Relaxed structures: Fm-3m KF(100) on P43212 SiO2(001)

4 cells of KF(100) on 1 of SiO2(001), with [01-1] along [100]; the film is strained by +0.8% and +0.8% in the plane and +0.0% along its normal. The learned potential PET-MAD placed the film on the substrate, for up to three pairs of terminations. DFT then relaxed up to 6 Å on each side of the interface, with the rest of the substrate held and the rest of the film rigid, and the same atoms of each slab alone.

The interface (28 F, 28 K, 54 O and 27 Si atoms), relaxed in r2SCAN+rVV10:
137
Lattice="7.5179 0 0 0 7.5179 0 0 0 50.4" pbc="T T F"
O 5.375 6.281 6.975
O 0.592 6.908 7.35
Si 6.454 6.85 7.889
Si 1.914 6.713 8.158
O 6.214 0.906 8.421
O 0.964 2.485 8.378
O 2.803 0.404 8.62
O 2.409 5.284 8.581
Si 7.017 2.239 8.714
O 6.764 6.007 9.303
O 6.081 3.348 9.377
O 3.204 2.929 9.594
Si 2.874 1.401 9.925
Si 3.009 4.482 9.892
Si 6.018 4.818 10.093
O 4.439 5.111 10.303
O 4.156 0.876 10.752
O 1.549 1.097 10.816
O 1.935 4.715 11.064
O 6.809 4.719 11.505
O 6.627 0.901 11.628
Si 0.643 0.648 12.082
Si 5.066 0.898 12.067
Si 0.752 5.071 12.103
O 0.88 6.628 12.506
O 4.701 7.082 12.883
O 4.783 2.212 12.958
O 1.024 1.547 13.353
O 0.942 4.195 13.428
O 4.639 4.649 13.805
Si 1.319 2.858 14.24
Si 4.401 3.117 14.23
Si 4.659 6.199 14.22
O 2.869 2.878 14.655
O 3.323 6.575 15.032
O 5.971 6.494 15.107
O 5.306 2.735 15.502
O 0.436 2.817 15.577
O 0.89 6.638 15.954
Si 6.617 2.44 16.388
Si 2.44 6.617 16.369
Si 6.876 6.876 16.379
O 6.638 0.89 16.804
O 2.817 0.436 17.181
O 2.735 5.306 17.256
O 6.575 3.323 17.726
O 6.494 5.971 17.651
O 2.878 2.869 18.102
Si 2.858 1.319 18.518
Si 3.117 4.401 18.528
Si 6.199 4.659 18.537
O 4.649 4.639 18.953
O 4.195 0.942 19.33
O 1.547 1.024 19.404
O 2.212 4.783 19.8
O 7.082 4.701 19.874
O 6.628 0.88 20.251
Si 5.071 0.679 20.639
Si 0.649 0.639 20.682
Si 0.9 5.07 20.686
O 0.913 6.625 21.1
O 4.704 6.691 21.109
O 4.675 1.73 21.797
O 1.089 1.52 21.971
O 0.913 4.167 22.012
O 4.968 4.303 22.284
Si 4.879 5.898 22.507
Si 1.353 2.865 22.845
Si 4.461 2.89 22.89
O 6.213 6.528 23.135
O 2.899 2.997 23.25
O 3.529 6.15 23.402
O 5.308 2.522 24.217
O 0.46 2.775 24.188
O 1.072 6.276 24.276
Si 2.499 6.958 24.308
Si 6.955 6.464 24.602
Si 6.701 2.107 24.889
O 6.855 0.529 25.098
O 2.87 0.676 25.119
O 6.415 5.33 25.504
F 6.664 2.634 26.415
K 4.557 0.812 27.314
K 0.889 4.813 27.39
K 4.745 4.792 27.415
K 1.209 0.897 27.455
F 2.868 2.923 27.649
F 2.825 6.433 27.581
F 6.681 6.918 27.856
F 4.697 0.957 30.15
F 0.899 4.645 30.131
F 4.801 4.657 30.149
F 1.01 0.974 30.183
K 2.861 2.85 30.174
K 6.604 2.753 30.247
K 2.848 6.536 30.17
K 6.611 6.601 30.253
K 0.973 0.925 32.824
K 4.731 0.925 32.824
F 2.852 2.804 32.824
F 6.611 2.804 32.824
K 0.973 4.684 32.824
K 4.731 4.684 32.824
F 2.852 6.563 32.824
F 6.611 6.563 32.824
F 0.973 0.925 35.462
F 4.731 0.925 35.462
K 2.852 2.804 35.462
K 6.611 2.804 35.462
F 0.973 4.684 35.462
F 4.731 4.684 35.462
K 2.852 6.563 35.462
K 6.611 6.563 35.462
K 0.973 0.925 38.1
K 4.731 0.925 38.1
F 2.852 2.804 38.1
F 6.611 2.804 38.1
K 0.973 4.684 38.1
K 4.731 4.684 38.1
F 2.852 6.563 38.1
F 6.611 6.563 38.1
K 2.861 2.812 40.74
K 6.62 2.812 40.74
K 2.861 6.571 40.74
K 6.62 6.571 40.74
F 0.974 0.929 40.752
F 4.733 0.929 40.752
F 0.974 4.688 40.752
F 4.733 4.688 40.752
K 0.973 0.924 43.38
K 4.732 0.924 43.38
F 2.852 2.803 43.358
F 6.611 2.803 43.358
K 0.973 4.683 43.38
K 4.732 4.683 43.38
F 2.852 6.562 43.358
F 6.611 6.562 43.358

The strained slab of Fm-3m KF(100) alone (28 F and 28 K atoms), relaxed in r2SCAN+rVV10:
56
Lattice="7.5179 0 0 0 7.5179 0 0 0 30.24" pbc="T T F"
K 0.976 0.919 7.202
K 4.735 0.919 7.202
F 2.855 2.799 7.22
F 6.614 2.799 7.22
K 0.976 4.678 7.202
K 4.735 4.678 7.202
F 2.855 6.558 7.22
F 6.614 6.558 7.22
F 0.975 0.92 9.837
F 4.734 0.92 9.837
K 2.855 2.799 9.845
K 6.614 2.799 9.845
F 0.975 4.679 9.837
F 4.734 4.679 9.837
K 2.855 6.558 9.845
K 6.614 6.558 9.845
K 0.976 0.919 12.482
K 4.735 0.919 12.482
F 2.855 2.799 12.482
F 6.614 2.799 12.482
K 0.976 4.678 12.482
K 4.735 4.678 12.482
F 2.855 6.558 12.482
F 6.614 6.558 12.482
F 0.976 0.919 15.12
F 4.735 0.919 15.12
K 2.855 2.799 15.12
K 6.614 2.799 15.12
F 0.976 4.678 15.12
F 4.735 4.678 15.12
K 2.855 6.558 15.12
K 6.614 6.558 15.12
K 0.976 0.919 17.758
K 4.735 0.919 17.758
F 2.855 2.799 17.758
F 6.614 2.799 17.758
K 0.976 4.678 17.758
K 4.735 4.678 17.758
F 2.855 6.558 17.758
F 6.614 6.558 17.758
F 0.978 0.923 20.41
F 4.737 0.923 20.41
K 2.865 2.806 20.398
K 6.624 2.806 20.398
F 0.978 4.682 20.41
F 4.737 4.682 20.41
K 2.865 6.565 20.398
K 6.624 6.565 20.398
K 0.976 0.919 23.038
K 4.735 0.919 23.038
F 2.855 2.797 23.016
F 6.614 2.797 23.016
K 0.976 4.678 23.038
K 4.735 4.678 23.038
F 2.855 6.556 23.016
F 6.614 6.556 23.016

The interface (28 F, 28 K, 54 O and 27 Si atoms), relaxed in r2SCAN+rVV10:
137
Lattice="7.5179 0 0 0 7.5179 0 0 0 50.4" pbc="T T F"
O 5.362 2.46 6.821
O 1.408 6.568 7.127
O 4.327 6.55 7.142
Si 0.092 6.738 7.948
Si 3.007 6.715 7.895
Si 6.203 2.048 7.997
O 6.999 0.648 8.225
O 2.707 0.671 8.589
O 6.93 5.551 8.703
O 2.679 5.613 9.1
O 6.626 2.971 9.241
O 2.98 3.033 9.686
Si 6.444 4.473 9.844
Si 2.875 1.45 9.969
Si 3.311 4.554 10.118
O 4.925 4.738 10.275
O 4.233 0.964 10.721
O 1.582 1.106 10.878
O 7.46 4.637 11.069
O 2.582 4.826 11.546
O 6.636 0.861 11.662
Si 0.655 0.649 12.105
Si 5.082 0.899 12.09
Si 1.095 5.084 12.126
O 0.88 6.628 12.527
O 4.701 7.082 12.904
O 4.783 2.212 12.979
O 1.024 1.547 13.374
O 0.942 4.195 13.448
O 4.639 4.649 13.825
Si 4.659 6.199 14.241
Si 1.319 2.858 14.26
Si 4.401 3.117 14.251
O 2.869 2.878 14.676
O 5.971 6.494 15.127
O 3.323 6.575 15.053
O 5.306 2.735 15.523
O 0.436 2.817 15.597
O 0.89 6.638 15.974
Si 6.617 2.44 16.409
Si 2.44 6.617 16.39
Si 6.876 6.876 16.399
O 6.638 0.89 16.824
O 2.817 0.436 17.201
O 2.735 5.306 17.276
O 6.575 3.323 17.746
O 6.494 5.971 17.671
O 2.878 2.869 18.123
Si 2.858 1.319 18.538
Si 3.117 4.401 18.548
Si 6.199 4.659 18.558
O 4.649 4.639 18.973
O 4.195 0.942 19.35
O 1.547 1.024 19.425
O 2.212 4.783 19.82
O 7.082 4.701 19.895
O 6.628 0.88 20.272
Si 0.639 0.758 20.698
Si 5.088 1.127 20.664
Si 0.902 5.163 20.693
O 4.769 2.659 21.058
O 0.847 6.714 21.089
O 4.708 0.048 21.803
O 1.041 1.889 21.756
O 1.075 4.517 22.275
O 4.54 4.963 22.296
Si 4.533 3.356 22.502
Si 1.492 2.929 22.92
Si 4.243 6.447 22.867
O 3.084 2.869 23.039
O 2.651 6.676 23.08
O 5.722 2.76 23.367
Si 1.5 5.762 23.767
O 0.165 6.671 23.948
O 0.657 2.52 24.194
O 5.045 6.635 24.258
Si 6.622 2.688 24.74
O 1.953 4.758 24.826
Si 6.442 7.1 24.899
O 6.37 1.135 25.267
O 6.357 3.889 25.667
F 6.614 6.47 26.364
K 0.969 4.254 27.302
K 4.547 4.383 27.425
K 1.117 0.707 27.688
K 4.677 0.825 27.704
F 2.84 2.532 27.791
F 2.91 6.388 27.771
F 6.725 2.273 28.003
F 0.974 0.651 30.343
F 4.733 0.678 30.339
F 0.931 4.516 30.308
F 4.761 4.499 30.277
K 2.852 6.312 30.331
K 2.827 2.621 30.351
K 6.619 2.606 30.409
K 6.606 6.35 30.428
K 0.969 0.71 32.991
K 4.728 0.71 32.991
F 2.848 2.59 32.991
F 6.607 2.59 32.991
K 0.969 4.469 32.991
K 4.728 4.469 32.991
F 2.848 6.349 32.991
F 6.607 6.349 32.991
F 0.969 0.71 35.629
F 4.728 0.71 35.629
K 2.848 2.59 35.629
K 6.607 2.59 35.629
F 0.969 4.469 35.629
F 4.728 4.469 35.629
K 2.848 6.349 35.629
K 6.607 6.349 35.629
K 0.969 0.71 38.267
K 4.728 0.71 38.267
F 2.848 2.59 38.267
F 6.607 2.59 38.267
K 0.969 4.469 38.267
K 4.728 4.469 38.267
F 2.848 6.349 38.267
F 6.607 6.349 38.267
F 0.97 0.714 40.918
F 4.729 0.714 40.918
K 2.857 2.597 40.906
K 6.616 2.597 40.906
F 0.97 4.473 40.918
F 4.729 4.473 40.918
K 2.857 6.356 40.906
K 6.616 6.356 40.906
K 0.969 0.71 43.547
K 4.728 0.71 43.547
F 2.848 2.588 43.525
F 6.607 2.588 43.525
K 0.969 4.469 43.547
K 4.728 4.469 43.547
F 2.848 6.347 43.525
F 6.607 6.347 43.525
